Relaxed structures from a DFT study of these cases:
- Mg (P63/mmc)
- pseudomorphic Mg on bare MgO(100)

They can include metastable forms and reference structures, such as a clean host or a free molecule. Learned potentials proposed many of the starting structures, and made any amorphous part.

Whole layers (Mg4O3), relaxed in r2SCAN+rVV10 with the first 2 atoms held:
7
Lattice="2.9664 0 0 0 2.9664 0 0 0 26.2" pbc="T T F"
O 0 0 2
Mg 1.483 1.483 2.04
Mg 0 0 4.112
O 1.483 1.483 4.131
O 0 0 6.232
Mg 1.483 1.483 6.223
Mg 0 0 8.511

Whole layers (Mg4O3), relaxed in r2SCAN+rVV10 with the first 2 atoms held:
7
Lattice="2.9664 0 0 0 2.9664 0 0 0 26.2" pbc="T T F"
O 0 0 2
Mg 1.483 1.483 2.04
Mg 0 0 4.121
O 1.483 1.483 4.122
O 0 0 6.241
Mg 1.483 1.483 6.208
Mg 1.483 1.483 10.066

Whole layers (Mg4O3), relaxed in r2SCAN+rVV10 with the first 2 atoms held:
7
Lattice="2.9664 0 0 0 2.9664 0 0 0 26.2" pbc="T T F"
O 0 0 2
Mg 1.483 1.483 2.04
Mg 0 0 4.12
O 1.483 1.483 4.124
O 0 0 6.24
Mg 1.483 1.483 6.214
Mg 1.483 0 9.471

Whole layers (Mg4O3), relaxed in PBEsol with the first 2 atoms held:
7
Lattice="2.9664 0 0 0 2.9664 0 0 0 26.2" pbc="T T F"
O 0 0 2
Mg 1.483 1.483 2.04
Mg 0 0 4.128
O 1.483 1.483 4.148
O 0 0 6.27
Mg 1.483 1.483 6.256
Mg 0 0 8.58

Whole layers (Mg4O3), relaxed in rev-vdW-DF2 with the first 2 atoms held:
7
Lattice="2.9664 0 0 0 2.9664 0 0 0 26.2" pbc="T T F"
O 0 0 2
Mg 1.483 1.483 2.04
Mg 0 0 4.141
O 1.483 1.483 4.165
O 0 0 6.3
Mg 1.483 1.483 6.283
Mg 0 0 8.654

Whole layers (Mg5O3), relaxed in r2SCAN+rVV10 with the first 2 atoms held:
8
Lattice="2.9664 0 0 0 2.9664 0 0 0 26.2" pbc="T T F"
O 0 0 2
Mg 1.483 1.483 2.04
Mg 0 0 4.114
O 1.483 1.483 4.129
O 0 0 6.235
Mg 1.483 1.483 6.225
Mg 0 0 8.532
Mg 1.483 1.483 10.82

Whole layers (Mg5O3), relaxed in r2SCAN+rVV10 with the first 2 atoms held:
8
Lattice="2.9664 0 0 0 2.9664 0 0 0 26.2" pbc="T T F"
O 0 0 2
Mg 1.483 1.483 2.04
Mg 0 0 4.12
O 1.483 1.483 4.123
O 0 0 6.239
Mg 1.483 1.483 6.212
Mg 1.483 0 9.603
Mg 0 1.483 11.951

Whole layers (Mg5O3), relaxed in r2SCAN+rVV10 with the first 2 atoms held:
8
Lattice="2.9664 0 0 0 2.9664 0 0 0 26.2" pbc="T T F"
O 0 0 2
Mg 1.483 1.483 2.04
Mg 0 0 4.12
O 1.483 1.483 4.121
O 0 0 6.239
Mg 1.483 1.483 6.205
Mg 1.483 1.483 10.121
Mg 0 0 12.478

Whole layers (Mg5O3), relaxed in PBEsol with the first 2 atoms held:
8
Lattice="2.9664 0 0 0 2.9664 0 0 0 26.2" pbc="T T F"
O 0 0 2
Mg 1.483 1.483 2.04
Mg 0 0 4.128
O 1.483 1.483 4.145
O 0 0 6.269
Mg 1.483 1.483 6.255
Mg 0 0 8.587
Mg 1.483 1.483 10.89

Whole layers (Mg5O3), relaxed in rev-vdW-DF2 with the first 2 atoms held:
8
Lattice="2.9664 0 0 0 2.9664 0 0 0 26.2" pbc="T T F"
O 0 0 2
Mg 1.483 1.483 2.04
Mg 0 0 4.143
O 1.483 1.483 4.162
O 0 0 6.301
Mg 1.483 1.483 6.284
Mg 0 0 8.655
Mg 1.483 1.483 10.996

Whole layers (Mg6O3), relaxed in r2SCAN+rVV10 with the first 2 atoms held:
9
Lattice="2.9664 0 0 0 2.9664 0 0 0 26.2" pbc="T T F"
O 0 0 2
Mg 1.483 1.483 2.04
Mg 0 0 4.116
O 1.483 1.483 4.127
O 0 0 6.235
Mg 1.483 1.483 6.227
Mg 0 0 8.554
Mg 1.483 1.483 10.912
Mg 0 0 13.299

Whole layers (Mg6O3), relaxed in r2SCAN+rVV10 with the first 2 atoms held:
9
Lattice="2.9664 0 0 0 2.9664 0 0 0 26.2" pbc="T T F"
O 0 0 2
Mg 1.483 1.483 2.04
Mg 0 0 4.12
O 1.483 1.483 4.123
O 0 0 6.239
Mg 1.483 1.483 6.211
Mg 1.483 0 9.62
Mg 0 1.483 12.027
Mg 1.483 0 14.436

Whole layers (Mg6O3), relaxed in r2SCAN+rVV10 with the first 2 atoms held:
9
Lattice="2.9664 0 0 0 2.9664 0 0 0 26.2" pbc="T T F"
O 0 0 2
Mg 1.483 1.483 2.04
Mg 0 0 4.121
O 1.483 1.483 4.122
O 0 0 6.241
Mg 1.483 1.483 6.207
Mg 1.483 1.483 10.129
Mg 0 0 12.539
Mg 1.483 1.483 14.949

Whole layers (Mg6O3), relaxed in PBEsol with the first 2 atoms held:
9
Lattice="2.9664 0 0 0 2.9664 0 0 0 26.2" pbc="T T F"
O 0 0 2
Mg 1.483 1.483 2.04
Mg 0 0 4.13
O 1.483 1.483 4.142
O 0 0 6.27
Mg 1.483 1.483 6.257
Mg 0 0 8.612
Mg 1.483 1.483 10.992
Mg 0 0 13.396

Whole layers (Mg6O3), relaxed in rev-vdW-DF2 with the first 2 atoms held:
9
Lattice="2.9664 0 0 0 2.9664 0 0 0 26.2" pbc="T T F"
O 0 0 2
Mg 1.483 1.483 2.04
Mg 0 0 4.145
O 1.483 1.483 4.158
O 0 0 6.297
Mg 1.483 1.483 6.284
Mg 0 0 8.68
Mg 1.483 1.483 11.088
Mg 0 0 13.53
